Relaxed structures: P42/mnm MgF2(101) on P21 Te2O5(001)

1 cell of MgF2(101) on 1 of Te2O5(001), with [010] along [010]; the film is strained by +2.1% and −2.3% in the plane and +0.1% along its normal. The learned potential PET-MAD placed the film on the substrate, for up to three pairs of terminations. DFT then relaxed up to 6 Å on each side of the interface, with the rest of the substrate held and the rest of the film rigid, and the same atoms of each slab alone.

The strained slab of P42/mnm MgF2(101) alone (32 F and 16 Mg atoms), relaxed in r2SCAN+rVV10:
48
Lattice="4.6808 0 0 0 5.3706 0 0 0 33.6" pbc="T T F"
F 1.657 0.965 7.211
F 1.105 3.652 7.211
Mg 2.425 2.506 7.972
Mg 0.335 5.191 7.972
F 4.003 1.456 8.622
F 3.435 4.144 8.621
F 1.671 2.619 9.773
F 1.09 5.306 9.772
Mg 0.189 1.544 10.462
Mg 2.571 4.23 10.462
F 3.426 0.466 11.214
F 4.013 3.15 11.215
F 1.081 1.587 12.255
F 1.679 4.271 12.255
Mg 2.55 0.511 13.006
Mg 0.209 3.196 13.005
F 3.445 2.098 13.762
F 3.995 4.784 13.763
F 1.652 0.555 14.775
F 1.107 3.241 14.774
Mg 2.55 2.14 15.533
Mg 0.209 4.825 15.533
F 3.995 1.042 16.29
F 3.445 3.727 16.29
F 1.652 2.184 17.302
F 1.107 4.87 17.301
Mg 0.209 1.084 18.06
Mg 2.55 3.769 18.061
F 3.995 2.672 18.818
F 3.445 5.356 18.817
F 1.107 1.129 19.829
F 1.652 3.813 19.83
Mg 2.55 0.028 20.588
Mg 0.209 2.713 20.587
F 3.445 1.615 21.345
F 3.995 4.301 21.345
F 1.666 0.072 22.374
F 1.093 2.757 22.373
Mg 2.53 1.672 23.127
Mg 0.23 4.358 23.126
F 4.004 0.59 23.822
F 3.438 3.275 23.82
F 1.662 1.753 24.971
F 1.098 4.439 24.972
Mg 0.084 0.7 25.619
Mg 2.678 3.385 25.617
F 3.99 2.234 26.396
F 3.45 4.919 26.393
